Relaxed surfaces of Nb3TaN4 (P-6)

Miller indices refer to the conventional cell with roughly a = 10.4 Å, c = 2.9 Å. A slab's termination, or an adsorbate's site, needn't be the most stable one. Unless it was free, the lattice is the bulk crystal's, which may come from another functional.

A (11-20) slab (24 N, 18 Nb and 6 Ta atoms), relaxed in r2SCAN with the first 24 atoms held:
48
Lattice="2.9063 0 0 0 18.0823 0 0 0 23.7693" pbc="T T F"
N 0 10.803 10.05
N 0 1.77 10.051
N 0 7.257 10.089
N 0 16.316 10.073
N 0 4.538 10.537
N 0 13.561 10.523
Nb 0 0.001 11.09
Nb 1.453 3.014 11.093
Ta 1.453 6.027 11.099
Nb 0 9.041 11.093
Nb 1.453 12.052 11.086
Nb 1.453 15.069 11.093
N 0 2.733 12.691
N 0 6.288 12.67
N 0 11.783 12.689
N 0 15.329 12.683
N 0 0.011 13.14
N 0 9.064 13.14
Ta 1.453 1.502 13.699
Nb 0 4.517 13.704
Nb 1.453 7.542 13.704
Ta 1.453 10.554 13.701
Nb 0 13.564 13.706
Nb 1.453 16.571 13.709
N 0 2.769 7.574
N 0 6.26 7.583
N 0 11.804 7.574
N 0 15.302 7.585
N 0 0.015 7.957
N 0 9.048 7.964
Ta 1.453 1.544 8.406
Nb 1.453 7.486 8.408
Ta 1.453 10.579 8.405
Nb 1.453 16.534 8.405
Nb 0 4.512 8.459
Nb 0 13.55 8.457
N 0 1.679 15.261
N 0 7.366 15.284
N 0 10.729 15.259
N 0 16.379 15.298
Nb 1.453 3.023 16.139
Nb 1.453 6.018 16.132
Nb 1.453 12.081 16.142
Ta 1.453 15.063 16.15
N 0 4.52 16.164
N 0 13.604 16.231
Nb 0 0.002 16.366
Nb 0 9.053 16.36

A (11-20) slab (24 N, 18 Nb and 6 Ta atoms), relaxed in r2SCAN with the first 24 atoms held:
48
Lattice="2.9063 0 0 0 18.0823 0 0 0 23.7788" pbc="T T F"
N 0 2.733 10.091
N 0 6.288 10.07
N 0 11.783 10.089
N 0 15.329 10.083
N 0 0.011 10.54
N 0 9.064 10.54
Ta 1.453 1.502 11.099
Nb 0 4.517 11.104
Nb 1.453 7.542 11.104
Ta 1.453 10.554 11.101
Nb 0 13.564 11.106
Nb 1.453 16.571 11.109
N 0 1.761 12.67
N 0 7.275 12.693
N 0 10.811 12.671
N 0 16.298 12.709
N 0 4.52 13.143
N 0 13.579 13.157
Nb 0 0 13.713
Nb 1.453 3.011 13.706
Nb 1.453 6.027 13.713
Nb 0 9.042 13.71
Nb 1.453 12.055 13.713
Ta 1.453 15.068 13.719
N 0 1.745 7.583
N 0 7.284 7.59
N 0 10.778 7.584
N 0 16.339 7.589
N 0 4.531 7.98
N 0 13.557 7.969
Nb 1.453 2.969 8.413
Ta 1.453 6.064 8.424
Nb 1.453 12.008 8.409
Nb 1.453 15.102 8.417
Nb 0 -0.002 8.464
Nb 0 9.034 8.465
N 0 2.817 15.293
N 0 6.205 15.297
N 0 11.859 15.299
N 0 15.247 15.28
Nb 1.453 7.562 16.147
N 0 0.051 16.231
Ta 1.453 1.512 16.152
N 0 9.091 16.223
Ta 1.453 10.552 16.154
Nb 1.453 16.605 16.153
Nb 0 4.527 16.369
Nb 0 13.569 16.373

A (20-21) slab (60 N, 45 Nb and 15 Ta atoms), relaxed in r2SCAN with the first 40 atoms held:
120
Lattice="10.4398 0 0 5.2199 10.7484 0 0 0 26.6021" pbc="T T F"
Nb 2.611 5.19 11.273
Nb 7.836 5.201 11.266
Nb 5.213 10.573 11.267
Nb 10.44 10.571 11.269
N 4.178 1.655 11.818
N 9.397 1.662 11.814
N 6.81 7.031 11.817
N 12.017 7.031 11.817
N 1.596 0.837 12.344
N 6.818 0.844 12.339
N 9.436 6.216 12.341
N 4.199 6.201 12.35
Ta 2.607 2.657 12.901
Ta 7.826 2.666 12.896
Nb 5.22 8.036 12.898
Ta 10.446 8.036 12.898
Nb 5.216 4.714 13.306
N 7.267 4.706 13.312
Nb 10.44 4.715 13.306
N 12.487 4.696 13.318
Nb 7.832 10.087 13.307
N 9.883 10.074 13.315
Nb 13.051 10.092 13.304
N 15.09 10.09 13.305
Nb 5.22 1.394 13.713
Nb 10.433 1.396 13.712
Nb 7.836 6.772 13.711
Nb 13.051 6.762 13.717
N 4.178 3.226 14.263
N 9.397 3.233 14.258
N 6.81 8.603 14.261
N 12.017 8.603 14.261
N 1.596 2.408 14.789
N 6.818 2.416 14.784
N 4.199 7.773 14.795
N 9.436 7.787 14.786
Ta 2.607 4.228 15.346
Ta 7.826 4.237 15.34
Nb 5.22 9.607 15.343
Ta 10.446 9.608 15.343
N 4.26 3.156 7.588
N 9.483 3.179 7.574
N 6.871 8.545 7.579
N 12.086 8.556 7.568
Nb 5.163 4.823 8.115
Ta 10.39 4.827 8.134
Ta 7.773 10.194 8.138
Ta 12.99 10.201 8.13
N 2.006 1.522 8.419
N 7.228 1.53 8.408
Nb 5.213 1.632 8.427
Nb 10.434 1.65 8.428
N 4.593 6.929 8.404
N 9.85 6.901 8.412
Nb 7.833 7.023 8.433
Nb 13.039 7.026 8.422
Nb 2.603 3.561 8.796
Nb 7.821 3.569 8.793
Nb 5.192 8.943 8.789
Nb 10.426 8.943 8.791
N 4.189 0.113 9.394
N 9.411 0.123 9.384
N 6.824 5.493 9.37
N 12.029 5.492 9.389
N 4.202 4.62 9.928
N 9.441 4.64 9.926
N 6.822 10.008 9.929
N 12.044 10.016 9.924
Ta 7.826 1.105 10.448
Nb 5.215 6.468 10.446
Ta 2.606 1.094 10.456
Ta 10.447 6.474 10.453
N 2.053 3.131 10.872
Nb 5.229 3.142 10.865
N 7.274 3.143 10.866
Nb 10.454 3.139 10.87
N 4.657 8.523 10.857
Nb 7.848 8.51 10.872
N 9.891 8.509 10.87
Nb 13.066 8.518 10.869
Nb 2.626 0.91 15.744
Nb 7.843 0.914 15.744
N 9.878 0.904 15.749
Nb 5.229 6.285 15.744
Nb 10.452 6.284 15.744
N 4.672 0.891 15.756
N 7.276 6.271 15.753
N 12.495 6.261 15.76
Nb 5.219 2.963 16.157
Nb 10.428 2.962 16.162
Nb 7.835 8.339 16.155
Nb 13.049 8.329 16.162
N 4.182 4.807 16.682
N 9.4 4.811 16.679
N 6.817 10.182 16.68
N 12.019 10.179 16.68
N 12.052 3.942 17.223
N 6.833 3.952 17.216
N 9.45 9.323 17.22
N 14.656 9.308 17.237
Ta 5.215 0.501 17.811
Nb 10.434 0.492 17.809
Ta 7.814 5.878 17.809
Ta 13.035 5.868 17.815
Nb 2.624 2.409 18.175
Nb 7.827 2.41 18.173
N 4.63 2.484 18.201
N 9.821 2.5 18.203
Nb 5.223 7.779 18.172
Nb 10.439 7.777 18.171
N 7.228 7.863 18.195
N 12.441 7.853 18.203
Nb 5.178 4.611 18.491
Nb 10.392 4.61 18.491
Nb 7.792 9.99 18.489
Nb 12.996 9.968 18.495
N 1.651 0.895 19.016
N 6.857 0.879 19.016
N 4.236 6.259 19.013
N 9.454 6.259 19.012

A (11-21) slab (60 N, 45 Nb and 15 Ta atoms), relaxed in r2SCAN with the first 42 atoms held:
120
Lattice="10.8368 0 0 -4.2493 9.969 0 0 0 27.8329" pbc="T T F"
Ta 4.46 1.282 11.769
Nb 7.363 2.948 11.767
Nb -0.56 4.614 11.763
Nb 7.757 6.272 11.766
Nb -0.174 7.93 11.767
Nb 2.728 9.595 11.766
N 8.907 0.289 12.529
N 4.31 3.287 12.548
N 1.371 5.27 12.528
N -3.239 8.293 12.539
N 6.363 1.461 12.765
N -1.158 6.446 12.759
Nb 1.942 0.219 13.037
Ta -0.569 1.882 13.035
Nb 2.338 3.538 13.036
Nb 5.244 5.193 13.039
Ta 2.734 6.861 13.034
Nb 5.633 8.526 13.034
N 3.876 0.871 13.803
N -0.718 3.887 13.812
N 7.163 5.846 13.809
N 2.582 8.865 13.813
N 1.333 2.059 14.032
N 4.637 7.037 14.032
Nb 7.757 0.805 14.306
Ta 5.24 2.462 14.309
Nb 8.143 4.128 14.307
Nb 0.219 5.793 14.302
Nb -2.301 7.451 14.306
Nb 0.606 9.11 14.306
N 9.686 1.469 15.068
N 5.09 4.466 15.087
N 2.151 6.449 15.068
N -2.46 9.472 15.079
N 7.143 2.641 15.304
N -0.379 7.625 15.298
Nb 2.721 1.398 15.576
Ta 0.21 3.061 15.574
Nb 3.118 4.718 15.575
Nb 6.023 6.373 15.578
Ta 3.513 8.041 15.573
Nb 6.412 9.705 15.573
N 2.772 1.108 7.6
N -0.04 2.998 7.566
N 6.042 6.116 7.586
N 3.242 7.99 7.563
Nb 0.837 1.279 7.992
Nb 4.119 6.268 7.983
Nb 3.632 2.824 8.087
Ta 1.186 4.447 8.099
Nb 6.916 7.817 8.086
Ta 4.464 9.437 8.1
N 8.549 1.509 8.715
N 5.598 3.463 8.72
N 1.011 6.486 8.716
N -1.943 8.463 8.725
N 3.135 4.76 9.022
N 6.419 9.751 9.018
Ta 3.606 0.075 9.189
Nb 6.593 1.777 9.224
Nb -1.329 3.374 9.182
Nb 6.903 5.075 9.184
Nb -0.943 6.766 9.224
Nb 1.95 8.36 9.179
N 3.527 2.115 10.039
N 0.61 4.097 10.024
N 6.812 7.124 10.032
N 3.894 9.086 10.024
N 5.577 0.276 10.2
N -1.942 5.26 10.183
Ta 9.491 0.729 10.51
Nb 1.573 2.376 10.525
Nb 4.483 4.017 10.513
Ta 1.957 5.708 10.51
Nb 4.866 7.363 10.524
Nb -3.071 9.014 10.514
N 9.339 2.72 11.279
N 6.393 4.67 11.276
N 1.802 7.698 11.279
N -1.147 9.665 11.269
N 0.561 0.89 11.511
N 3.865 5.868 11.51
N 7.629 0.078 16.343
N 4.648 2.067 16.337
N 0.081 5.069 16.343
N -2.899 7.045 16.345
N 2.103 3.228 16.56
N 5.406 8.205 16.56
Nb 5.651 0.347 16.823
Nb 8.542 1.99 16.838
Ta 6.015 3.646 16.84
Nb -1.895 5.336 16.817
Nb 1.003 6.975 16.839
Nb -1.521 8.636 16.845
N 2.534 0.68 17.607
N -0.364 2.614 17.586
N 5.841 5.64 17.6
N 2.939 7.593 17.592
N 7.942 3.85 17.78
N 0.42 8.835 17.783
Nb 0.542 0.826 18.09
Nb 3.554 2.609 18.137
Ta 1 4.31 18.141
Nb 3.84 5.801 18.09
Nb 6.856 7.581 18.145
Ta 4.301 9.29 18.138
N 8.366 1.295 18.886
N 5.499 3.234 18.898
N 0.81 6.288 18.889
N -2.057 8.186 18.902
N 2.864 4.35 18.962
N 6.163 9.333 18.957
Nb 6.401 1.459 19.336
Nb 9.28 3.251 19.279
Ta 6.91 4.804 19.273
Nb -1.162 6.434 19.336
Nb 1.743 8.252 19.277
Nb -0.639 9.804 19.283
N 8.656 4.921 20.222
N 1.137 9.92 20.208

A (10-10) slab (24 N, 18 Nb and 6 Ta atoms), relaxed in r2SCAN with the first 24 atoms held:
48
Lattice="2.9063 0 0 0 10.4398 0 0 0 31.4789" pbc="T T F"
Nb 0 0.004 11.975
N 0 3.173 11.997
Nb 0 5.22 11.974
N 0 8.393 11.985
Ta 1.453 2.612 13.487
Ta 1.453 7.834 13.476
N 0 1.042 13.744
N 0 6.263 13.735
N 0 3.624 14.716
N 0 8.842 14.707
Nb 1.453 0 14.988
Nb 1.453 5.227 14.985
N 0 0.556 16.512
Nb 0 2.608 16.497
N 0 5.79 16.494
Nb 0 7.829 16.491
Nb 1.453 5.22 18.002
Ta 1.453 10.434 18.001
N 0 3.63 18.262
N 0 8.863 18.262
N 0 1.004 19.231
N 0 6.24 19.249
Nb 1.453 2.604 19.504
Nb 1.453 7.829 19.516
N 0 0.62 7.544
Nb 0 2.526 7.479
Nb 0 7.74 7.48
N 0 5.823 7.55
Nb 1.453 0.022 8.921
Ta 1.453 5.238 8.916
N 0 3.616 9.187
N 0 8.819 9.182
N 0 1.015 10.231
N 0 6.216 10.215
Nb 1.453 2.601 10.472
Nb 1.453 7.816 10.458
Nb 0 0.015 21.033
N 0 3.182 21.015
Nb 0 5.238 21.032
N 0 8.404 21.027
Ta 1.453 2.605 22.495
Ta 1.453 7.825 22.505
N 0 1.067 22.839
N 0 6.286 22.843
N 0 3.642 23.705
N 0 8.864 23.713
Nb 1.453 5.108 23.857
Nb 1.453 10.332 23.858

A (21-30) slab (36 N, 27 Nb and 9 Ta atoms), relaxed in r2SCAN with the first 30 atoms held:
72
Lattice="2.9063 0 0 0 27.6212 0 0 0 24.8464" pbc="T T F"
Nb 0 12.821 10.562
Nb 0 26.636 10.558
N 0 3.575 10.873
N 0 6.33 10.947
N 0 17.392 10.867
N 0 20.148 10.938
Nb 1.453 1.973 11.131
Nb 1.453 15.791 11.134
N 0 9.819 11.579
N 0 23.63 11.603
Ta 1.453 4.93 11.707
Ta 1.453 18.749 11.699
Nb 0 7.892 12.27
Nb 0 21.705 12.273
N 0 1.396 12.648
N 0 12.438 12.565
N 0 15.228 12.643
N 0 26.259 12.574
Nb 1.453 10.85 12.832
Nb 1.453 24.656 12.844
N 0 4.89 13.298
N 0 18.705 13.29
Nb 1.453 13.811 13.409
Ta 1.453 27.617 13.404
Nb 0 2.956 13.979
Nb 0 16.771 13.975
N 0 7.527 14.284
N 0 21.331 14.29
N 0 10.283 14.356
N 0 24.086 14.364
N 0 2.487 7.622
N 0 13.526 7.563
N 0 16.29 7.626
N 0 27.345 7.55
Nb 1.453 12.1 7.866
Nb 1.453 25.918 7.861
Ta 1.453 1.201 8.261
N 0 5.87 8.284
Ta 1.453 15.006 8.269
N 0 19.681 8.274
Nb 0 4.009 8.857
Nb 0 17.822 8.851
N 0 8.49 9.202
N 0 11.211 9.167
N 0 22.295 9.199
N 0 25.05 9.164
Nb 1.453 6.856 9.363
Nb 1.453 20.67 9.354
N 0 0.97 9.906
N 0 14.778 9.914
Ta 1.453 9.802 9.979
Nb 1.453 23.619 9.981
Nb 1.453 5.953 14.533
Nb 1.453 19.759 14.523
N 0 13.675 15.004
N 0 27.486 14.977
Ta 1.453 8.874 15.176
Ta 1.453 22.675 15.186
Nb 0 11.816 15.702
Nb 0 25.623 15.703
N 0 5.459 16.043
N 0 19.245 16.038
Nb 1.453 1.019 16.088
Nb 1.453 14.843 16.093
N 0 2.503 16.353
N 0 16.349 16.405
Nb 1.453 3.977 16.621
Ta 1.453 17.795 16.626
N 0 8.773 16.672
N 0 22.568 16.681
Nb 0 6.98 17.345
Nb 0 20.774 17.353

A (12-30) slab (36 N, 27 Nb and 9 Ta atoms), relaxed in r2SCAN with the first 28 atoms held:
72
Lattice="2.9063 0 0 0 27.6212 0 0 0 25.2377" pbc="T T F"
N 0 3.973 10.867
N 0 17.788 10.874
Nb 1.453 22.685 10.947
Nb 1.453 8.886 10.953
Nb 0 5.916 11.525
Nb 0 19.729 11.523
N 0 1.384 11.822
N 0 15.202 11.828
N 0 12.392 11.874
N 0 26.204 11.896
Ta 1.453 2.954 12.09
Ta 1.453 16.77 12.099
N 0 8.923 12.563
N 0 22.724 12.572
Nb 1.453 13.811 12.662
Nb 1.453 27.618 12.669
Nb 0 10.851 13.228
Nb 0 24.665 13.233
N 0 6.304 13.527
N 0 20.139 13.529
N 0 3.505 13.583
N 0 17.324 13.592
Nb 1.453 7.892 13.801
Ta 1.453 21.708 13.798
N 0 0.031 14.292
N 0 13.837 14.284
Nb 1.453 4.928 14.364
Nb 1.453 18.75 14.37
N 0 7.966 7.622
N 0 21.769 7.615
Nb 0 9.773 8.113
Nb 0 23.575 8.112
N 0 5.33 8.466
N 0 19.132 8.462
N 0 2.514 8.591
N 0 16.32 8.599
Ta 1.453 6.875 8.688
Ta 1.453 20.677 8.681
Nb 1.453 3.871 9.201
N 0 12.886 9.194
Nb 1.453 17.678 9.206
N 0 26.705 9.194
Nb 0 0.983 9.785
Nb 0 14.791 9.793
N 0 10.28 10.06
N 0 24.064 10.055
N 0 7.452 10.217
N 0 21.253 10.209
Ta 1.453 11.936 10.298
Nb 1.453 25.743 10.303
Nb 0 1.992 15.005
Nb 0 15.803 15.002
N 0 8.383 15.309
N 0 11.235 15.323
N 0 22.2 15.282
N 0 25.052 15.327
Ta 1.453 12.815 15.489
Ta 1.453 26.633 15.503
N 0 5.073 15.95
Nb 1.453 9.772 15.966
N 0 18.885 15.952
Nb 1.453 23.591 15.961
Nb 0 6.94 16.718
Nb 0 20.75 16.7
N 0 13.452 16.948
N 0 27.277 16.955
Ta 1.453 4.001 17.071
Nb 1.453 17.798 17.074
N 0 16.26 17.203
N 0 2.524 17.307
Nb 1.453 1.031 17.558
Nb 1.453 14.803 17.57

A (22-41) slab (72 N, 54 Nb and 18 Ta atoms), relaxed in r2SCAN with the first 48 atoms held:
144
Lattice="11.9489 0 0 -1.7332 11.8225 0 0 0 25.5872" pbc="T T F"
Nb 4.942 3.426 11.34
Nb 10.923 3.422 11.339
Ta 2.664 5.397 11.337
Ta 8.64 5.388 11.344
Nb 4.087 9.335 11.334
Nb 10.057 9.327 11.343
Nb 1.801 11.303 11.339
Ta 7.781 11.302 11.336
N 7.049 3.947 11.541
N 1.077 3.953 11.535
N 6.192 9.86 11.534
N 3.743 1.63 11.551
N 9.73 1.612 11.557
N 2.883 7.53 11.555
N 8.857 7.522 11.563
N 0.203 9.851 11.551
N 4.744 5.524 11.891
N 10.719 5.518 11.896
N 3.897 11.424 11.886
N 9.86 11.428 11.891
Nb 1.962 2.272 12.307
Nb 7.937 2.266 12.311
Nb 1.091 8.181 12.312
Nb 7.069 8.181 12.31
Nb 4.948 1.117 13.281
Ta 10.928 1.116 13.278
Nb 0.387 5.058 13.281
Nb 6.356 5.062 13.282
Ta 4.078 7.033 13.279
Ta 10.054 7.025 13.285
Nb -0.478 10.963 13.285
Nb 5.5 10.971 13.276
N 11.143 3.248 13.499
N 5.157 3.266 13.492
N 2.491 5.589 13.477
N 8.463 5.583 13.483
N 4.297 9.167 13.497
N 10.271 9.158 13.505
N 1.616 11.488 13.493
N 7.605 11.496 13.476
N 1.058 1.242 13.833
N 7.044 1.237 13.828
N 0.184 7.154 13.838
N 6.157 7.161 13.833
Nb 3.376 3.908 14.249
Nb 9.351 3.903 14.253
Nb 2.505 9.817 14.254
Nb 8.482 9.817 14.252
Nb 2.076 0.181 7.613
Nb 8.064 0.174 7.612
N 4.237 0.734 7.598
N 10.212 0.745 7.585
Ta -0.152 2.09 7.626
Ta 5.821 2.082 7.631
N 6.06 4.246 7.636
N 0.086 4.255 7.629
Nb 1.232 6.078 7.612
Nb 7.191 6.078 7.618
N 3.375 6.649 7.591
N 9.341 6.622 7.61
Nb -1.016 8.001 7.613
Ta 4.961 7.996 7.624
N -0.787 10.208 7.623
N 5.202 10.161 7.632
N 1.003 8.077 8.04
N 1.869 2.191 8.057
N 7.84 2.177 8.063
N 6.98 8.086 8.057
Nb 4.282 4.97 8.371
Nb 10.253 4.961 8.375
Nb 3.422 10.879 8.372
Nb 9.393 10.891 8.368
Nb 3.518 1.799 9.388
Nb 9.498 1.792 9.388
Ta 7.242 3.747 9.388
Ta 1.268 3.755 9.382
Nb 2.656 7.709 9.38
Nb 8.634 7.692 9.389
Nb 0.394 9.661 9.38
Ta 6.384 9.658 9.381
N 5.628 2.318 9.624
N 11.604 2.324 9.619
N 1.474 5.887 9.634
N 7.446 5.878 9.642
N 4.767 8.23 9.617
N 10.725 8.223 9.627
N 0.601 11.807 9.629
N 6.587 11.79 9.635
N 3.355 3.919 9.902
N 9.329 3.91 9.909
N 2.508 9.82 9.89
N 8.472 9.822 9.899
Nb 0.54 0.622 10.355
Nb 6.516 0.615 10.357
Nb -0.335 6.533 10.353
Nb 5.646 6.531 10.357
Nb 2.668 0.79 15.24
Nb 8.647 0.796 15.231
Ta 0.4 2.754 15.236
Nb 6.372 2.755 15.242
Nb 1.801 6.707 15.236
Nb 7.77 6.71 15.241
Ta -0.475 8.665 15.242
Ta 5.5 8.672 15.236
N 4.774 1.265 15.429
N 10.761 1.274 15.412
N 0.574 4.892 15.429
N 6.536 4.908 15.431
N 3.913 7.19 15.412
N 9.884 7.187 15.417
N -0.299 10.802 15.436
N 5.678 10.809 15.427
N 2.474 2.886 15.743
N 8.465 2.881 15.742
N 1.599 8.8 15.749
N 7.574 8.806 15.744
Nb 4.783 5.536 16.31
Nb 10.761 5.536 16.309
Nb 3.914 11.442 16.311
Nb 9.89 11.445 16.312
Nb 4.119 2.473 17.098
Nb 10.098 2.487 17.092
Ta 1.864 4.439 17.085
Nb 7.835 4.433 17.096
Nb 3.252 8.395 17.094
Nb 9.225 8.398 17.096
Ta 0.99 10.348 17.093
Ta 6.964 10.356 17.087
N 2.832 0.641 17.367
N 8.808 0.648 17.357
N 0.269 2.914 17.352
N 6.22 2.893 17.368
N 1.971 6.553 17.36
N 7.942 6.576 17.364
N -0.606 8.827 17.36
N 5.368 8.835 17.352
N 3.792 4.396 17.664
N 9.78 4.402 17.661
N 2.92 10.308 17.67
N 8.893 10.314 17.669
Nb 1.075 1.238 18.004
Nb 7.047 1.234 18.006
Nb 0.212 7.149 17.999
Nb 6.188 7.162 18.001
